Relaxed structures: R-3m Ba3Nb2O8(01-12) on I4/mmm Sr3Ti2O7(001)

2 cells of Ba3Nb2O8(01-12) on 6 of Sr3Ti2O7(001), with [01-1-1] along [010]; the film is strained by −1.6% and −2.7% in the plane and +2.2% along its normal. The learned potential PET-MAD placed the film on the substrate, for up to three pairs of terminations. DFT then relaxed up to 6 Å on each side of the interface, with the rest of the substrate held and the rest of the film rigid, and the same atoms of each slab alone.

The interface (24 Ba, 16 Nb, 148 O, 36 Sr and 24 Ti atoms), relaxed in r2SCAN+rVV10:
248
Lattice="7.7921 0 0 0 11.6881 0 0 0 53.76" pbc="T T F"
O 3.892 3.893 7.381
O 7.788 3.893 7.381
O 3.892 7.789 7.381
O 7.788 7.789 7.381
O 3.892 11.685 7.381
O 7.788 11.685 7.381
Sr 1.956 1.952 7.581
Sr 5.852 1.952 7.581
Sr 1.956 5.848 7.581
Sr 5.852 5.848 7.581
Sr 1.956 9.744 7.581
Sr 5.852 9.744 7.581
Ti 0.005 0.002 9.29
Ti 3.901 0.002 9.29
O 3.895 1.946 9.33
O 7.791 1.946 9.33
Ti 0.005 3.898 9.29
O 1.947 3.894 9.33
Ti 3.901 3.898 9.29
O 5.843 3.894 9.33
O 3.895 5.842 9.33
O 7.791 5.842 9.33
Ti 0.005 7.794 9.29
O 1.947 7.79 9.33
Ti 3.901 7.794 9.29
O 5.843 7.79 9.33
O 3.895 9.738 9.33
O 7.791 9.738 9.33
O 1.947 11.686 9.33
O 5.843 11.686 9.33
Sr 1.953 1.949 11.312
Sr 5.849 1.949 11.312
O 3.894 3.894 11.297
O 7.79 3.894 11.297
Sr 1.953 5.845 11.312
Sr 5.849 5.845 11.312
O 3.894 7.79 11.297
O 7.79 7.79 11.297
Sr 1.953 9.741 11.312
Sr 5.849 9.741 11.312
O 3.894 11.686 11.297
O 7.79 11.686 11.297
O 1.948 0 13.237
O 5.844 0 13.237
O 0 1.948 13.237
O 3.896 1.948 13.237
O 1.948 3.896 13.237
O 5.844 3.896 13.237
O 0 5.844 13.237
O 3.896 5.844 13.237
O 1.948 7.792 13.237
O 5.844 7.792 13.237
O 0 9.74 13.237
O 3.896 9.74 13.237
Ti 0 0 13.267
Ti 3.896 0 13.267
Ti 0 3.896 13.267
Ti 3.896 3.896 13.267
Ti 0 7.792 13.267
Ti 3.896 7.792 13.267
Sr 1.948 1.948 15.035
Sr 5.844 1.948 15.035
Sr 1.948 5.844 15.035
Sr 5.844 5.844 15.035
Sr 1.948 9.74 15.035
Sr 5.844 9.74 15.035
O 0 0 15.224
O 3.896 0 15.224
O 0 3.896 15.224
O 3.896 3.896 15.224
O 0 7.792 15.224
O 3.896 7.792 15.224
O 1.948 1.948 17.51
O 5.844 1.948 17.51
O 1.948 5.844 17.51
O 5.844 5.844 17.51
O 1.948 9.74 17.51
O 5.844 9.74 17.51
Sr 0 0 17.698
Sr 3.896 0 17.698
Sr 0 3.896 17.698
Sr 3.896 3.896 17.698
Sr 0 7.792 17.698
Sr 3.896 7.792 17.698
O 1.948 0 19.496
O 5.844 0 19.496
O 0 1.948 19.496
Ti 1.948 1.948 19.467
O 3.896 1.948 19.496
Ti 5.844 1.948 19.467
O 1.948 3.896 19.496
O 5.844 3.896 19.496
O 0 5.844 19.496
Ti 1.948 5.844 19.467
O 3.896 5.844 19.496
Ti 5.844 5.844 19.467
O 1.948 7.792 19.496
O 5.844 7.792 19.496
O 0 9.74 19.496
Ti 1.948 9.74 19.467
O 3.896 9.74 19.496
Ti 5.844 9.74 19.467
Sr 3.895 0.01 21.414
Sr 7.783 0.021 21.421
O 1.901 1.971 21.448
Sr 3.88 3.895 21.444
O 1.935 5.827 21.442
Sr 3.894 7.782 21.417
Sr 7.787 7.774 21.432
O 1.944 9.739 21.413
O 5.851 9.732 21.406
O 5.892 2.003 21.479
Sr 0.007 3.893 21.466
O 5.874 5.8 21.48
O 1.929 0.001 23.332
O 5.847 0.011 23.328
O 3.9 1.955 23.342
O 0.002 9.748 23.336
O 3.889 9.743 23.318
O 1.912 3.891 23.439
O 3.914 5.828 23.38
O 1.93 7.8 23.351
O 5.851 7.788 23.377
Ti 1.907 9.737 23.356
Ti 5.861 9.735 23.401
Ti 1.929 1.948 23.473
Ti 5.831 1.934 23.471
Ti 1.927 5.849 23.467
O 7.788 5.847 23.478
Ti 5.849 5.851 23.453
O 7.778 1.935 23.566
O 5.875 3.889 23.566
Sr 3.838 7.901 25.03
Sr 3.832 11.556 25.003
Sr 3.846 3.887 25.12
Sr 0.018 11.621 25.189
O 2.022 5.893 25.343
Sr 0.047 7.877 25.289
O 1.93 9.785 25.295
O 5.882 9.812 25.264
O 2.092 1.872 25.364
Sr 0.053 3.947 25.366
O 5.667 1.758 25.491
O 5.822 5.951 25.475
O 3.704 8.594 27.352
O 3.66 3.923 27.586
O 0.657 8.476 27.699
Ba 4.357 1.338 27.821
Ba 4.858 6.348 27.798
O 0.577 4.007 27.988
Nb 2.231 9.396 28.101
O 2.149 11.29 28.097
Nb 2.227 3.951 28.768
O 5.51 11.297 29.452
O 5.889 2.293 29.661
O 5.666 8.133 29.691
Ba 0.343 0.77 29.764
O 2.466 2.392 29.776
Ba 0.343 7.052 29.827
O 2.516 5.431 29.85
O 5.987 5.435 29.875
O 2.4 8.887 29.895
Nb 5.82 9.789 30.47
Nb 6.075 3.8 30.709
O 7.55 9.954 31.104
Ba 4.108 6.88 31.488
Ba 4.105 0.992 31.621
O 7.604 3.625 31.7
O 4.674 3.768 31.915
O 4.644 9.835 31.904
O 1.465 0.824 32.19
O 1.484 6.869 32.236
Ba 2.019 9.708 32.531
Ba 2.124 3.934 32.583
O 6.283 6.875 32.845
O 6.254 0.94 32.914
Nb 0.177 0.978 33.558
Nb 0.177 6.822 33.558
O 3.543 2.45 34.31
O 3.561 5.301 34.314
O 3.543 8.294 34.31
O 3.561 11.145 34.314
Ba 5.862 3.876 34.457
Ba 5.862 9.72 34.457
O 0.383 2.478 34.606
O 0.371 5.332 34.621
O 0.383 8.322 34.606
O 0.371 11.176 34.621
Nb 3.754 0.957 35.365
Nb 3.754 6.801 35.365
O 5.431 0.96 36.114
O 5.431 6.804 36.114
Ba 1.838 3.889 36.356
Ba 1.838 9.733 36.356
O 2.462 0.954 36.694
O 2.462 6.798 36.694
O 7.018 3.885 37.005
O 7.018 9.729 37.005
Ba 7.642 0.972 37.346
Ba 7.642 6.816 37.346
O 4.044 3.932 37.595
O 4.044 9.776 37.595
Nb 5.726 3.9 38.335
Nb 5.726 9.744 38.335
O 1.319 2.379 39.09
O 1.301 5.372 39.087
O 1.319 8.223 39.09
O 1.301 11.216 39.087
Ba 3.62 0.954 39.234
Ba 3.62 6.798 39.234
O 5.921 2.41 39.398
O 5.932 5.4 39.382
O 5.921 8.254 39.398
O 5.932 11.244 39.382
Nb 1.511 3.879 40.142
Nb 1.511 9.723 40.142
O 3.192 3.946 40.871
O 3.192 9.79 40.871
Ba 7.405 0.954 41.114
Ba 7.405 6.798 41.114
O 0.217 3.817 41.483
O 0.217 9.661 41.483
O 4.768 1.162 41.801
O 4.768 7.006 41.801
Ba 5.391 3.908 42.156
Ba 5.391 9.752 42.156
O 1.868 0.909 42.35
O 1.868 6.753 42.35
Nb 3.516 1.028 43.16
Nb 3.516 6.873 43.16
O 6.858 5.666 43.58
O 6.858 11.51 43.58
Ba 1.391 4.124 43.871
Ba 1.391 9.968 43.871
O 3.842 5.28 44.038
O 3.842 11.124 44.038
O 3.674 2.576 44.162
O 3.674 8.421 44.162
O 6.999 2.77 44.593
O 6.999 8.614 44.593
Nb 7.211 0.931 45.035
Nb 7.211 6.775 45.035
O 1.116 0.413 45.446
O 1.116 6.257 45.446
Ba 5.087 3.967 45.867
Ba 5.087 9.811 45.867
O 6.005 0.479 46.349
O 6.005 6.323 46.349

The strained slab of R-3m Ba3Nb2O8(01-12) alone (24 Ba, 16 Nb and 64 O atoms), relaxed in r2SCAN+rVV10:
104
Lattice="7.7921 0 0 0 11.6881 0 0 0 33.6" pbc="T T F"
O 3.423 3.425 7.295
O 3.441 9.214 7.289
Ba 4.39 1.086 7.783
Ba 4.408 6.893 7.777
O 0.554 9.237 8.214
O 0.539 3.448 8.266
Nb 2.264 3.887 8.644
Nb 2.265 9.713 8.61
O 2.486 11.556 9.033
O 2.519 5.713 9.116
O 5.817 5.529 9.516
O 5.79 11.373 9.501
O 5.638 2.383 9.603
O 5.631 8.226 9.6
Ba 0.302 1.221 9.801
Ba 0.303 7.078 9.802
O 2.625 2.746 10.065
O 2.617 8.623 10.073
Nb 5.972 3.965 10.496
Nb 5.958 9.813 10.485
O 7.597 3.807 11.347
O 7.601 9.679 11.305
Ba 4.101 1.006 11.496
Ba 4.096 6.852 11.484
O 4.704 4.08 11.837
O 4.705 9.928 11.842
O 1.48 0.903 12.175
O 1.481 6.754 12.177
Ba 2.083 3.894 12.548
Ba 2.077 9.736 12.545
O 6.291 1.031 12.793
O 6.294 6.883 12.786
Nb 0.181 0.983 13.511
Nb 0.181 6.827 13.511
O 3.548 2.455 14.263
O 3.566 5.306 14.267
O 3.548 8.299 14.263
O 3.566 11.15 14.267
Ba 5.867 3.881 14.41
Ba 5.867 9.725 14.41
O 0.387 2.483 14.559
O 0.376 5.337 14.574
O 0.387 8.327 14.559
O 0.376 11.181 14.574
Nb 3.758 0.962 15.319
Nb 3.758 6.806 15.319
O 5.436 0.965 16.067
O 5.436 6.809 16.067
Ba 1.843 3.894 16.309
Ba 1.843 9.738 16.309
O 2.466 0.959 16.647
O 2.466 6.803 16.647
O 7.023 3.89 16.958
O 7.023 9.735 16.958
Ba 7.647 0.977 17.299
Ba 7.647 6.821 17.299
O 4.049 3.937 17.548
O 4.049 9.781 17.548
Nb 5.73 3.905 18.288
Nb 5.73 9.749 18.288
O 1.323 2.384 19.044
O 1.305 5.377 19.04
O 1.323 8.228 19.044
O 1.305 11.221 19.04
Ba 3.624 0.959 19.187
Ba 3.624 6.803 19.187
O 5.936 5.405 19.336
O 5.936 11.249 19.336
O 5.925 2.415 19.351
O 5.925 8.259 19.351
Nb 1.516 3.884 20.095
Nb 1.516 9.728 20.095
O 3.196 3.951 20.824
O 3.196 9.795 20.824
Ba 7.41 0.959 21.067
Ba 7.41 6.803 21.067
O 0.221 3.822 21.437
O 0.221 9.666 21.437
O 4.773 1.168 21.755
O 4.773 7.012 21.755
Ba 5.395 3.913 22.109
Ba 5.395 9.757 22.109
O 1.873 0.914 22.303
O 1.873 6.758 22.303
Nb 3.52 1.034 23.113
Nb 3.52 6.878 23.113
O 6.863 5.671 23.534
O 6.863 11.515 23.534
Ba 1.396 4.129 23.824
Ba 1.396 9.973 23.824
O 3.846 5.285 23.991
O 3.846 11.129 23.991
O 3.679 2.582 24.116
O 3.679 8.426 24.116
O 7.003 2.776 24.546
O 7.003 8.62 24.546
Nb 7.216 0.936 24.988
Nb 7.216 6.78 24.988
O 1.12 0.418 25.399
O 1.12 6.262 25.399
Ba 5.092 3.972 25.82
Ba 5.092 9.816 25.82
O 6.009 0.484 26.302
O 6.009 6.328 26.302
